Relaxed crystal structures

LuCoB4 (Pbam), relaxed in r2SCAN:
{"group": "Pbam", "cell": {"a": 5.822, "b": 11.274, "c": 3.294}, "sites": [["Lu", "4g", 0.1289, 0.1499, 0], ["Co", "4g", 0.1357, 0.4102, 0], ["B", "4h", 0.0222, 0.6918, 0.5], ["B", "4h", 0.1119, 0.5467, 0.5], ["B", "4h", 0.1374, 0.968, 0.5], ["B", "4h", 0.2146, 0.8148, 0.5]]}

Lu2Ir3B6 (Cmmm), relaxed in r2SCAN:
{"group": "Cmmm", "cell": {"a": 8.06, "b": 8.492, "c": 3.72}, "sites": [["Lu", "4i", 0, 0.226, 0], ["Ir", "2c", 0.5, 0, 0.5], ["Ir", "4g", 0.2633, 0, 0], ["B", "4h", 0.105, 0, 0.5], ["B", "8q", 0.2364, 0.3507, 0.5]]}

HfRuB2 (Pnma), relaxed in r2SCAN:
{"group": "Pnma", "cell": {"a": 5.658, "b": 5.239, "c": 6.066}, "sites": [["Hf", "4c", 0.0086, 0.25, 0.1654], ["Ru", "4c", 0.1864, 0.25, 0.6704], ["B", "8d", 0.1424, 0.5857, 0.4667]]}

LuRuB2 (Pnma), relaxed in PBEsol:
{"group": "Pnma", "cell": {"a": 5.748, "b": 5.216, "c": 6.214}, "sites": [["Lu", "4c", 0.0101, 0.25, 0.1662], ["Ru", "4c", 0.1803, 0.25, 0.6805], ["B", "8d", 0.1373, 0.5819, 0.463]]}

LuSiB (P-6m2), relaxed in PBEsol:
{"group": "P-6m2", "cell": {"a": 3.502, "c": 3.859}, "sites": [["Lu", "1a", 0, 0, 0], ["Si", "1d", "1/3", "2/3", 0.5], ["B", "1f", "2/3", "1/3", 0.5]]}

Lu2Ir5B4 (Fmmm), relaxed in r2SCAN:
{"group": "Fmmm", "cell": {"a": 5.447, "b": 9.587, "c": 11.361}, "sites": [["Lu", "8i", 0, 0, 0.3618], ["Ir", "4a", 0, 0, 0], ["Ir", "8e", 0.25, 0.25, 0], ["Ir", "8f", 0.25, 0.25, 0.25], ["B", "16m", 0, 0.1533, 0.1345]]}

Lu2Rh9B6 (P6/mmm), relaxed in r2SCAN:
{"group": "P6/mmm", "cell": {"a": 5.538, "c": 8.519}, "sites": [["Lu", "2e", 0, 0, 0.2035], ["Rh", "3f", 0.5, 0, 0], ["Rh", "6i", 0.5, 0, 0.3353], ["B", "2d", "1/3", "2/3", 0.5], ["B", "4h", "1/3", "2/3", 0.1678]]}
